Relaxed structures: Pbca PdSe2(001) on R3m BaTiO3(11-20)

2 cells of PdSe2(001) on 3 of BaTiO3(11-20), with [100] along [1-102]; the film is strained by +1.7% and −1.9% in the plane and +0.7% along its normal. The learned potential PET-MAD placed the film on the substrate, for up to three pairs of terminations. DFT then relaxed up to 6 Å on each side of the interface, with the rest of the substrate held and the rest of the film rigid, and the same atoms of each slab alone.

The interface (21 Ba, 63 O, 24 Pd, 48 Se and 21 Ti atoms), relaxed in r2SCAN+rVV10:
177
Lattice="0.0153 5.6645 0 -12.0047 0 0 0 0 56" pbc="T T F"
O -10.03 4.232 6.912
O -6.028 4.232 6.912
O -2.026 4.232 6.912
Ba -8.007 5.642 7.945
Ba -4.006 5.642 7.945
Ba -0.004 5.642 7.945
O -8.044 2.667 8.088
O -4.043 2.667 8.088
O -0.041 2.667 8.088
Ti -10 3.031 8.168
Ti -5.999 3.031 8.168
Ti -1.997 3.031 8.168
O -10.047 1.244 9.428
O -6.046 1.244 9.428
O -2.044 1.244 9.428
O -10.034 4.158 9.579
O -6.033 4.158 9.579
O -2.031 4.158 9.579
Ti -9.947 0.079 10.886
Ti -5.945 0.079 10.886
Ti -1.943 0.079 10.886
Ba -7.998 2.823 10.942
Ba -3.997 2.823 10.942
Ba 0.005 2.823 10.942
O -8.064 5.612 10.89
O -4.062 5.612 10.89
O -0.061 5.612 10.89
O -10.043 1.338 12.307
O -6.042 1.338 12.307
O -2.04 1.338 12.307
O -10.036 4.17 12.342
O -6.034 4.17 12.342
O -2.032 4.17 12.342
O -8.064 2.771 13.738
O -4.062 2.771 13.738
O -0.06 2.771 13.738
Ti -9.958 2.886 13.738
Ti -5.956 2.886 13.738
Ti -1.955 2.886 13.738
Ba -7.99 5.661 13.738
Ba -3.989 5.661 13.738
Ba 0.013 5.661 13.738
O -10.036 4.17 15.134
O -6.034 4.17 15.134
O -2.032 4.17 15.134
O -10.043 1.338 15.169
O -6.042 1.338 15.169
O -2.04 1.338 15.169
Ti -9.966 0.054 16.565
Ti -5.964 0.054 16.565
Ti -1.962 0.054 16.565
Ba -7.998 2.829 16.565
Ba -3.997 2.829 16.565
Ba 0.005 2.829 16.565
O -8.056 5.604 16.565
O -4.054 5.604 16.565
O -0.053 5.604 16.565
O -10.043 1.338 17.961
O -6.042 1.338 17.961
O -2.04 1.338 17.961
O -10.036 4.17 17.996
O -6.034 4.17 17.996
O -2.032 4.17 17.996
O -8.064 2.771 19.392
O -4.062 2.771 19.392
O -0.06 2.771 19.392
Ti -9.958 2.886 19.392
Ti -5.956 2.886 19.392
Ti -1.955 2.886 19.392
Ba -7.99 5.661 19.392
Ba -3.989 5.661 19.392
Ba 0.013 5.661 19.392
O -10.033 4.159 20.778
O -6.039 4.164 20.765
O -2.03 4.161 20.76
O -10.04 1.342 20.862
O -6.049 1.346 20.851
O -2.032 1.341 20.853
Ti -9.956 0.066 22.244
Ti -5.957 0.069 22.236
Ti -1.938 0.067 22.247
Ba -8.002 2.808 22.198
Ba -3.994 2.806 22.189
Ba -0.003 2.808 22.203
O -8.067 5.592 22.249
O -4.065 5.599 22.228
O -0.044 5.59 22.242
O -6.023 4.132 23.538
O -2.033 4.117 23.521
O -10.034 4.158 23.593
O -10.047 1.238 23.721
O -6.047 1.23 23.701
O -2.03 1.224 23.696
O -8.021 2.666 25.005
O -4.024 2.675 25.044
O -0.063 2.677 25.035
Ti -9.999 2.977 24.96
Ti -6.002 3.021 24.959
Ti -2.007 3.045 24.983
Ba -4.017 5.644 25.094
Ba -11.981 5.63 25.204
Ba -8.024 5.615 25.209
O -6.02 4.254 26.195
O -2.031 4.349 26.153
O -10.022 4.092 26.294
Se -10.146 0.911 28.206
Se -1.195 2.395 28.211
Se -7.165 2.422 28.317
Se -4.199 0.872 28.364
Pd -10.92 3.093 28.883
Pd -1.902 0.22 29.002
Pd -7.92 0.238 29.054
Pd -4.913 3.068 29.069
Se -11.615 5.298 29.604
Se -2.608 3.647 29.686
Se -8.67 3.665 29.691
Se -5.647 5.277 29.77
Se -8.627 0.839 32.123
Se -2.622 0.838 32.124
Se -11.618 2.438 32.124
Se -5.617 2.437 32.134
Pd -10.9 0.217 32.852
Pd -4.898 0.217 32.852
Pd -7.889 3.05 32.856
Pd -1.887 3.05 32.856
Se -10.169 3.669 33.582
Se -4.167 3.669 33.582
Se -7.173 5.279 33.587
Se -1.17 5.279 33.587
Se -10.171 0.835 36.023
Se -4.168 0.835 36.023
Se -7.167 2.444 36.016
Se -1.164 2.444 36.016
Pd -7.892 0.219 36.755
Pd -1.889 0.219 36.755
Pd -10.881 3.05 36.752
Pd -4.878 3.05 36.752
Se -8.591 3.653 37.492
Se -2.589 3.653 37.492
Se -11.6 5.262 37.48
Se -5.598 5.262 37.48
Se -8.613 0.825 39.916
Se -2.61 0.825 39.916
Se -11.613 2.43 39.925
Se -5.61 2.43 39.925
Pd -10.9 0.217 40.653
Pd -4.898 0.217 40.653
Pd -7.889 3.05 40.657
Pd -1.887 3.05 40.657
Se -10.169 3.669 41.383
Se -4.167 3.669 41.383
Se -7.173 5.279 41.388
Se -1.17 5.279 41.388
Se -10.171 0.835 43.824
Se -4.168 0.835 43.824
Se -7.167 2.444 43.818
Se -1.164 2.444 43.818
Pd -7.892 0.219 44.556
Pd -1.889 0.219 44.556
Pd -10.881 3.05 44.553
Pd -4.878 3.05 44.553
Se -8.598 3.665 45.27
Se -2.595 3.665 45.27
Se -11.596 5.27 45.269
Se -5.593 5.27 45.269
Se -8.674 0.833 47.647
Se -2.672 0.833 47.647
Se -11.672 2.442 47.644
Se -5.67 2.442 47.644
Pd -10.97 0.198 48.308
Pd -4.968 0.198 48.308
Pd -7.965 3.079 48.31
Pd -1.963 3.079 48.31
Se -10.234 3.657 49.1
Se -4.231 3.657 49.1
Se -7.222 5.279 49.096
Se -1.22 5.279 49.096

The strained slab of Pbca PdSe2(001) alone (24 Pd and 48 Se atoms), relaxed in r2SCAN+rVV10:
72
Lattice="0.0153 5.6645 0 -12.0047 0 0 0 0 34.56" pbc="T T F"
Se -10.208 0.838 6.856
Se -4.206 0.838 6.856
Se -7.201 2.428 6.857
Se -1.199 2.428 6.857
Pd -7.95 0.237 7.64
Pd -1.947 0.237 7.64
Pd -10.943 3.03 7.641
Pd -4.94 3.03 7.641
Se -8.655 3.663 8.303
Se -2.653 3.663 8.303
Se -11.651 5.271 8.305
Se -5.649 5.271 8.304
Se -8.603 0.841 10.705
Se -2.6 0.841 10.705
Se -11.596 2.438 10.71
Se -5.593 2.438 10.71
Pd -10.877 0.22 11.429
Pd -4.875 0.22 11.429
Pd -7.866 3.052 11.433
Pd -1.864 3.052 11.433
Se -10.146 3.672 12.159
Se -4.144 3.672 12.159
Se -7.15 5.282 12.164
Se -1.147 5.282 12.164
Se -10.148 0.838 14.6
Se -4.145 0.838 14.6
Se -7.144 2.446 14.593
Se -1.142 2.446 14.593
Pd -7.869 0.222 15.332
Pd -1.866 0.222 15.332
Pd -10.858 3.052 15.329
Pd -4.855 3.052 15.329
Se -8.568 3.656 16.069
Se -2.566 3.656 16.069
Se -11.577 5.264 16.057
Se -5.575 5.264 16.057
Se -8.59 0.828 18.493
Se -2.587 0.828 18.493
Se -11.59 2.433 18.502
Se -5.588 2.433 18.502
Pd -10.877 0.22 19.23
Pd -4.875 0.22 19.23
Pd -7.866 3.052 19.234
Pd -1.864 3.052 19.234
Se -10.146 3.672 19.96
Se -4.144 3.672 19.96
Se -7.15 5.282 19.965
Se -1.147 5.282 19.965
Se -10.148 0.838 22.401
Se -4.145 0.838 22.401
Se -7.144 2.446 22.395
Se -1.142 2.446 22.395
Pd -7.869 0.222 23.133
Pd -1.866 0.222 23.133
Pd -10.858 3.052 23.13
Pd -4.855 3.052 23.13
Se -8.575 3.667 23.847
Se -2.572 3.667 23.847
Se -11.573 5.273 23.846
Se -5.57 5.273 23.846
Se -8.651 0.836 26.224
Se -2.649 0.836 26.224
Se -11.649 2.444 26.221
Se -5.647 2.444 26.221
Pd -10.947 0.2 26.885
Pd -4.945 0.2 26.885
Pd -7.942 3.081 26.887
Pd -1.94 3.081 26.887
Se -10.211 3.659 27.677
Se -4.208 3.659 27.677
Se -7.199 5.282 27.673
Se -1.197 5.282 27.673
